Relaxed structures: amorphous Al62Zn20Si18 oxide

A learned potential made each cell by melting and quenching, and DFT then relaxed it at 0 K.

A cell of the glass, with its volume free (Al24O58Si7Zn8), relaxed in r2SCAN+rVV10:
97
Lattice="10.3246 0 0 0 10.3246 0 0 0 10.3246" pbc="T T T"
O 9.636 4.588 0.015
Al 7.317 9.922 0.169
O 1.516 3.622 0.36
Si 8.312 2.133 0.527
Si 2.814 2.652 0.532
O 5.99 5.442 0.542
O 7.402 3.459 0.622
O 1.481 7.763 0.807
O 3.998 3.693 0.856
Al 6.433 7.186 1.01
O 8.077 6.507 1.057
O 9.768 2.36 1.227
Al 0.554 0.9 1.279
O 7.734 0.889 1.389
O 6.919 8.833 1.399
Al 0.127 4.086 1.524
O 2.22 1.545 1.605
O 4.339 0.157 1.795
O 0.269 5.814 2.094
Zn 6.366 4.207 2.168
Si 1.415 6.96 2.171
O 5.342 7.236 2.424
O 10.261 10.323 2.604
O 2.757 6.213 2.709
Zn 8.848 6.391 2.769
Zn 5.595 9.247 2.762
Al 3.39 1.073 3.076
Zn 8.251 0.317 3.199
O 0.181 3.667 3.26
Al 4.367 6.209 3.388
O 7.886 4.425 3.471
O 0.972 7.857 3.475
O 5.07 4.581 3.594
O 2.861 2.746 3.656
Al 0.611 9.513 4.022
O 2.278 0.057 4.076
O 4.875 1.546 4.147
O 6.779 9.611 4.25
Al 1.518 3.524 4.385
O 7.983 6.945 4.377
Al 4.338 3.222 4.491
Al 9.182 3.363 4.457
O 8.393 1.816 4.587
Zn 2.036 6.692 4.786
O 9.247 9.652 4.835
O 4.145 7.051 4.946
Al 7.447 5.373 4.954
O 2.408 4.791 5.184
Al 7.839 8.467 5.289
O 0.417 2.73 5.487
Zn 5.728 0.542 5.598
O 8.721 4.489 5.813
Al 2.602 10.126 5.811
Al 8.81 0.719 5.902
O 1.181 9.055 5.855
O 4.213 9.443 5.92
Si 4.826 7.939 6.144
O 6.198 5.22 6.175
O 4.401 3.353 6.262
O 0.836 6.573 6.285
O 6.431 7.999 6.37
O 7.352 0.46 6.823
O 2.327 1.187 6.812
O 9.035 8.089 6.776
Si 0.354 7.995 6.874
Zn 2.019 5.123 7.042
Al 0.781 2.215 7.125
Si 5.579 4.09 7.139
O 9.979 0.794 7.242
O 5.001 1.317 7.521
Al 8.429 4.211 7.516
O 4.181 7.385 7.538
O 6.909 3.168 7.623
Al 3.498 2.163 7.754
O 2.026 3.282 8.017
O 9.91 3.4 7.997
Al 6.622 1.342 8.202
Zn 7.728 7.603 8.247
O 0.897 8.317 8.364
O 4.741 4.399 8.482
O 7.941 5.572 8.545
O 1.387 5.707 8.81
Al 9.581 0.143 8.853
Si 4.477 7.758 9.099
Al 0.651 4.182 9.19
O 8.281 1.52 9.315
O 8.397 9.234 9.277
Al 1.742 7.266 9.508
O 6.032 7.663 9.523
O 3.731 9.108 9.529
O 5.985 0.453 9.709
O 3.4 1.681 9.652
O 3.603 6.573 9.86
O 0.499 0.48 9.96
Al 4.492 4.999 10.095
Al 4.331 0.226 10.312
Al 7.937 5.137 10.281

A cell of the glass, with its volume free (Al24O58Si7Zn8), relaxed in r2SCAN+rVV10:
97
Lattice="10.3896 0 0 0 10.3896 0 0 0 10.3896" pbc="T T T"
O 1.73 1.216 0.108
O 6.337 3.299 0.173
O 4.896 7.334 0.234
O 2.591 9.232 0.26
O 4.944 0.125 0.435
Zn 8.322 6.506 0.36
Si 9.209 9.151 0.569
O 9.748 2.576 0.819
Al 9.633 4.343 1.347
Zn 2.914 2.398 1.417
O 9.876 10.378 1.543
Al 6.443 4.285 1.589
O 1.497 7.153 1.555
O 8.724 7.991 1.599
Zn 1.45 10.225 1.62
O 8.029 4.97 1.672
Si 5.109 7.049 1.775
O 7.563 1.319 1.874
Si 9.167 1.449 1.926
O 5.195 5.447 2.106
Zn 4.44 9.694 2.063
O 2.87 0.74 2.504
O 6.311 7.836 2.473
O 3.831 7.808 2.586
O 3.124 3.816 2.692
O 0.184 4.284 2.795
O 5.949 3.202 2.892
Si 2.238 7.439 2.947
Al 7.944 7.83 3.23
Al 6.561 1.605 3.287
O 9.645 1.892 3.366
Al 1.752 4.596 3.45
O 5.383 0.247 3.475
Al 4.596 4.037 3.731
O 1.724 8.8 3.745
O 2.218 6.176 3.906
O 9.543 7.169 4.01
Zn 3.486 1.068 4.238
O 7.3 6.398 4.384
O 7.69 9.17 4.397
Al 10.064 3.188 4.454
O 4.343 2.632 4.871
O 1.399 3.638 4.899
Al 6.19 9.933 4.924
O 6.973 1.523 4.97
O 4.838 5.276 4.99
Si 8.828 6.137 5.005
O 9.171 4.576 5.183
Al 5.79 6.758 5.212
Si 1.434 9.16 5.333
O 5.282 8.424 5.49
O 0.023 9.896 5.57
O 2.562 0.019 5.709
Zn 8.828 8.813 5.936
Al 5.609 2.034 5.991
O 9.812 2.272 6.017
O 5.296 0.321 6.327
O 1.721 7.912 6.287
Al 1.931 3.866 6.543
O 8.796 6.846 6.529
Al 4.837 4.946 6.945
O 3.007 5.22 6.88
O 6.14 6.23 6.888
Al 9.907 0.774 7.016
O 5.584 3.354 7.106
Si 2.429 0.766 7.237
O 2.594 2.366 7.158
Al 4.779 9.215 7.204
Al 9.505 3.49 7.262
O 8.477 10.175 7.325
Al 2.555 6.896 7.414
O 0.547 4.531 7.501
Al 7.702 6.067 7.692
O 1.022 0.339 7.826
O 4.013 7.714 7.844
O 8.16 4.396 7.858
O 3.557 0.043 8.187
O 6.106 8.859 8.313
O 9.795 2.2 8.487
Al 7.299 10.116 8.63
Zn 6.811 3.296 8.652
O 4.783 5.292 8.767
O 6.592 1.322 8.859
O 1.724 6.667 9.001
Al 5.427 7.128 8.962
Al 0.816 5.163 9.161
O 7.223 6.655 9.242
Zn 3.669 3.969 9.455
Al 0.563 2.296 9.797
O 1.661 3.771 9.821
Al 3.328 0.337 9.973
O 10.358 8.533 10.047
O 4.008 2.216 10.114
O 8.041 9.817 10.154
Al 5.726 1.631 10.346
O 9.926 5.342 10.314
Al 1.549 7.87 10.343

A cell of the glass, with its volume free (Al26O61Si7Zn8), relaxed in r2SCAN+rVV10:
102
Lattice="10.5112 0 0 0 10.5112 0 0 0 10.5112" pbc="T T T"
O 6.399 6.413 0.018
O 1.275 3.815 0.192
O 5.114 9.061 0.163
O 3.994 2.903 0.296
Zn 5.026 5.097 0.314
O 9.122 8.545 0.258
Al 1.456 8.217 0.533
Al 7.884 5.475 0.633
O 0.877 9.842 0.754
O 6.735 4.045 0.906
Al 2.695 3.692 1.212
O 9.489 4.605 1.198
O 9.128 0.485 1.251
Zn 4.212 1.402 1.384
O 6.722 1.47 1.351
Zn 0.662 1.105 1.563
O 3.434 5.266 1.582
Si 8.549 8.297 1.726
Al 5.43 9.089 1.828
O 8 6.801 1.972
O 7.242 9.365 1.989
Si 7.809 0.53 2.137
O 2.629 2.274 2.29
O 1.584 7.803 2.268
O 4.565 10.452 2.4
Al 9.978 3.813 2.685
Al 4.17 6.147 2.903
O 9.58 8.629 2.94
O 0.246 2.268 3.007
Zn 6.546 3.554 2.965
O 4.934 7.814 2.969
O 5.644 5.294 3.168
Si 0.653 8.597 3.317
O 0.749 4.789 3.44
O 8.453 3.89 3.564
O 7.91 0.75 3.72
Zn 7.028 6.5 3.659
O 1.193 10.045 3.782
Al 1.882 2.048 3.912
Zn 4.971 0.792 4.077
O 5.433 2.604 4.237
O 2.919 6.172 4.204
Si 1.913 4.887 4.501
O 2.84 3.568 4.612
Al 5.024 8.402 4.73
O 3.15 0.964 4.763
O 6.019 9.812 4.805
O 8.579 6.465 4.891
O 0.606 7.838 4.875
Al 8.412 4.713 5.086
O 3.312 8.573 5.129
Al 2.292 10.029 5.16
Al 7.583 0.152 5.382
O 5.825 7.03 5.439
O 1.031 1.979 5.486
Al 4.455 3.335 5.497
O 6.785 4.48 5.575
Al 2.198 7.193 5.579
Al 9.465 7.685 5.783
O 1.434 5.452 5.969
Al 10.052 2.392 6.146
O 9.658 4.127 6.148
O 8.62 9.236 6.08
O 4.4 4.97 6.288
Si 5.908 5.617 6.294
O 8.555 1.509 6.352
Zn 2.32 1.513 6.94
O 1.821 10.097 6.859
O 4.367 2.247 6.962
O 6.682 0.112 7.131
Al 0.089 5.246 7.158
O 9.944 6.868 7.313
O 2.292 7.408 7.326
O 6.525 5.788 7.733
Al 5.346 0.984 7.818
Al 7.987 9.587 7.756
O 10.452 2.198 7.872
Zn 3.585 6.181 8.039
Al 1.654 8.872 8.114
Al 8.762 1.752 8.231
O 4.892 7.727 8.497
O 4.233 10.322 8.458
O 2.375 2.53 8.602
O 7.837 8.088 8.56
O 0.4 4.441 8.679
O 0.066 9.014 8.814
O 8.674 0.166 8.941
Al 6.5 7.014 8.915
Al 4.053 3.052 9.001
O 4.091 4.788 9.119
O 5.629 2.102 9.16
Si 0.862 2.818 9.237
Al 9.552 7.518 9.203
Si 4.266 8.98 9.338
O 8.167 2.862 9.353
O 2.672 8.645 9.66
O 8.919 5.938 9.753
O 0.34 1.526 10.128
O 0.692 6.843 10.237
Al 9.958 10.275 10.208
Al 0.01 5.192 10.345
Al 6.864 2.568 10.418

A cell of the glass, with its volume free (Al24O58Si7Zn8), relaxed in r2SCAN+rVV10:
97
Lattice="10.567 0 0 0 10.567 0 0 0 10.567" pbc="T T T"
Al 4.761 0.272 0.133
O 9.362 4.263 0.159
O 10.556 6.852 0.261
O 7.878 2.314 0.396
O 4.53 9.127 0.57
Si 7.747 4.011 0.661
O 1.724 3.88 0.875
O 0.611 9.537 0.974
O 4.978 1.608 1.129
Al 1.212 7.812 1.103
O 7.976 5.731 1.372
Al 4.187 5.93 1.648
O 2.728 6.911 1.891
O 6.75 3.718 2.016
Al 5.182 2.824 2.247
O 3.943 4.245 2.184
Si 2.326 3.649 2.321
O 6.588 9.645 2.359
O 5.469 6.741 2.492
Zn 4.967 8.744 2.477
Al 0.131 9.644 2.652
Al 7.15 6.348 2.807
O 2.715 2.201 2.914
O 0.731 8.01 2.907
O 9.079 10.157 3.016
O 1.325 4.347 3.361
Al 2.363 7.626 3.463
O 8.073 7.727 3.498
Si 7.689 9.373 3.458
O 0.914 0.219 3.652
O 3.435 8.965 3.688
Zn 7.471 3.244 3.763
O 5.679 2.247 3.857
Al 2.178 1.246 4.247
O 7.258 5.224 4.208
Zn 9.761 0.994 4.404
O 2.343 6.512 4.742
O 8.801 2.546 4.815
Al 1.246 5.138 4.852
O 7.338 9.878 4.941
O 3.77 0.71 4.987
Zn 9.27 7.268 5.076
Si 4.863 1.959 5.24
Al 3.785 9.488 5.354
O 4.094 3.307 5.574
O 10.423 5.852 5.646
O 1.169 1.612 5.652
Si 6.853 5.401 5.78
O 9.817 8.958 5.804
O 5.285 5.701 6.009
O 5.01 8.508 5.969
O 1.964 4.356 6.239
Al 8.332 9.765 6.35
O 7.767 6.615 6.369
Zn 1.748 7.095 6.448
O 2.308 9.276 6.367
Zn 0.536 10.327 6.416
O 5.796 1.6 6.5
O 7.271 3.957 6.536
O 9.155 0.727 6.635
Al 8.679 2.453 6.622
Al 3.794 4.677 6.653
Al 1.229 2.899 6.837
Al 4.731 7.316 7.163
O 10.114 3.235 7.259
O 3.323 6.241 7.416
Al 6.117 2.972 7.534
Zn 10.008 5.149 7.47
O 7.686 8.968 7.801
O 2.399 2.359 7.981
O 0.896 7.745 7.999
O 4.867 4.063 8.126
Al 7.683 7.183 8.108
Al 2.228 8.969 8.188
O 7.54 2.208 8.321
O 5.975 6.728 8.363
O 3.941 8.527 8.451
O 1.276 10.471 8.531
O 8.958 6.136 8.712
O 0.897 4.93 9.016
Si 2.067 1.307 9.11
Al 5.442 5.306 9.285
Al 0.986 6.628 9.342
Al 7.573 9.412 9.516
O 8.761 0.17 9.687
Si 7.631 1.376 9.725
O 6.381 0.224 9.783
O 3.338 0.662 9.787
O 0.775 1.944 9.964
O 6.747 4.486 10.028
O 2.175 7.792 10.12
O 7.846 7.831 10.099
Al 3.946 7.882 10.08
Zn 0.007 0.111 10.199
Al 0.454 3.743 10.271
O 4.43 6.178 10.468
Al 8.883 6.361 10.515

A cell of the glass, with its volume free (Al24O58Si7Zn8), relaxed in r2SCAN+rVV10:
97
Lattice="10.232 0 0 0 10.232 0 0 0 10.232" pbc="T T T"
Al 6.787 2.795 0.165
O 4.059 0.422 0.349
Al 4.852 9.066 0.297
Si 6.026 5.769 0.429
Al 9.852 6.974 0.481
Zn 8.163 9.759 0.535
O 8.685 2.856 0.586
O 6.903 4.471 0.847
O 1.353 7.252 0.933
Al 4.439 1.932 1.181
O 1.598 9.949 1.258
Al 8.642 4.578 1.37
O 6.33 9.427 1.403
Si 2.289 4.426 1.521
O 3.553 3.426 1.643
O 6.152 2.038 1.693
O 3.865 8.351 1.687
O 5.384 6.299 1.801
O 8.828 6.336 1.912
Al 2.088 8.402 2.018
Zn 9.791 2.257 2.135
O 0.887 3.854 2.101
O 8.483 0.549 2.271
Al 6.733 0.612 2.472
O 2.695 5.528 2.698
O 9.799 8.501 2.675
Zn 2.291 0.6 2.88
O 3.945 1.409 2.921
O 8.539 3.71 3.017
Zn 5.323 8.675 3.042
Al 4.354 5.98 3.157
Si 9.349 7.052 3.317
O 0.52 1.045 3.424
Al 9.503 9.994 3.519
O 0.454 6.336 3.742
O 2.189 8.855 3.745
Al 3.949 2.958 3.804
O 4.894 4.539 3.988
O 6.164 10.226 3.969
Al 1.373 4.921 4.094
O 4.335 7.385 4.251
O 2.377 3.325 4.513
O 8.23 7.162 4.462
Si 8.711 3.516 4.633
Si 3.241 8.444 4.927
Zn 0.728 2.045 5.014
O 10.226 4.009 4.978
O 8.762 1.933 5.06
O 5.038 2.438 5.199
O 9.036 9.609 5.158
Al 5.381 0.7 5.441
O 4.064 9.758 5.384
Al 5.753 4.059 5.456
O 7.502 4.207 5.495
O 2.207 5.493 5.615
Al 8.665 7.918 6.016
Al 8.457 0.587 6.337
O 2.611 8.02 6.356
O 6.746 0.705 6.523
Al 2.033 3.888 6.462
O 0.071 7.619 6.572
O 1.565 2.158 6.696
O 5.458 5.003 6.942
Al 1.513 6.566 6.933
O 7.699 6.876 7.242
Zn 7.541 5.028 7.488
O 8.487 9.154 7.529
Zn 3.569 9.261 7.53
O 4.378 0.79 7.596
O 0.945 4.843 7.568
O 9.312 1.44 7.696
O 3.466 3.709 7.72
Si 4.298 5.109 8.087
O 3.195 6.287 8.102
Al 0.9 1.492 8.163
Al 10.157 8.566 8.174
Zn 6.221 0.503 8.342
Al 3.866 2.153 8.547
O 7.66 3.461 8.595
O 1.008 9.955 8.573
O 0.918 7.161 8.735
Al 7.419 7.943 8.654
Si 8.787 2.353 9.049
O 5.959 8.942 9.041
O 0.17 2.835 9.178
Al 0.646 4.544 9.233
O 2.352 1.653 9.264
O 3.249 8.596 9.437
O 7.628 1.161 9.603
O 4.905 5.254 9.582
Al 2.393 6.96 9.635
O 5.118 2.572 9.718
O 9.051 8.316 9.794
O 6.985 6.759 9.892
Al 2.369 10.203 9.936
O 9.604 5.297 10.148
O 2.125 5.006 10.214

A cell of the glass, with its volume free (Al24O58Si7Zn8), relaxed in r2SCAN+rVV10:
97
Lattice="10.4456 0 0 0 10.4456 0 0 0 10.4456" pbc="T T T"
Al 3.47 7.422 -0.001
O 2.502 4.358 0.12
O 0.284 9.654 0.099
Al 6.385 5.563 0.164
Al 3.049 2.779 0.349
O 7.748 6.7 0.251
O 3.578 9.236 0.35
O 7.15 3.895 0.45
O 1.843 1.392 0.491
O 0.096 6.181 0.635
Al 0.177 1.699 1.028
O 6.339 0.138 1.341
Al 9.059 6.642 1.409
O 0.067 3.318 1.505
O 3.189 7.15 1.71
Si 0.372 9.521 1.707
O 3.958 2.608 1.801
O 5.928 5.639 1.908
O 9.703 8.376 2.14
Al 3.477 8.955 2.239
O 10.225 0.497 2.284
Zn 7.16 4.119 2.354
O 1.758 9.293 2.404
O 8.958 5.191 2.463
Si 10.319 4.36 2.686
O 4.053 0.186 2.926
O 7.818 7.314 2.912
O 5.19 8.487 2.907
Si 3.494 1.738 3.046
Al 6.093 6.954 3.028
Al 5.883 10.193 2.954
Al 2.621 6.206 3.051
O 1.182 5.203 3.184
O 1.976 1.816 3.534
Si 8.789 8.408 3.571
O 3.866 5.396 3.919
O 7.846 9.664 3.927
O 10.043 3.578 4.138
Zn 0.446 0.923 4.197
O 7.205 3.541 4.151
O 4.272 2.486 4.331
O 2.5 7.551 4.27
O 6.255 0.839 4.353
O 9.885 8.129 4.713
O 6.119 6.518 4.751
O 9.138 1.176 4.937
Al 3.871 4.143 5.045
Si 7.659 0.455 5.223
Al 6.701 4.941 5.19
Al 0.997 7.444 5.166
Al 0.807 4.231 5.306
Zn 4.259 7.118 5.298
Al 5.768 2.287 5.403
Al 8.672 3.017 5.355
O 2.386 3.655 5.798
O 0.822 5.857 5.848
Zn 2.898 1.77 5.885
O 5.385 4.036 5.916
O 1.51 0.485 5.966
O 7.359 1.954 6.186
O 8.105 4.704 6.185
O 4.595 9.028 6.189
O 7.199 9.824 6.424
O 10.206 3.302 6.479
O 4.669 1.625 6.743
O 1.38 8.142 6.742
Zn 2.836 9.38 6.764
O 3.952 6.211 7.033
Si 5.887 9.223 7.167
Zn 2.037 6.227 7.481
Zn 10.059 8.201 7.473
Al 0.916 0.568 7.625
Al 8.197 5.222 7.848
O 6.248 7.762 7.778
O 9.918 10.082 7.945
O 8.981 6.78 7.971
Si 0.017 3.447 8.079
Al 5.253 6.332 8.18
Al 5.141 1.46 8.387
O 2.313 10.28 8.405
O 0.695 2.067 8.493
O 0.811 4.783 8.481
O 5.48 10.106 8.549
O 6.595 5.246 8.62
O 8.913 3.726 8.681
Zn 7.769 7.739 9.121
O 6.678 1.689 9.281
O 2.215 6.886 9.374
O 3.925 1.675 9.626
Al 9.419 10.333 9.602
O 7.906 9.532 9.719
Al 7.954 2.755 9.876
O 4.941 6.58 9.917
Al 2.844 0.215 10.003
Al 6.529 0.058 10.113
Al 1.307 5.509 10.073
O 9.196 1.517 10.336
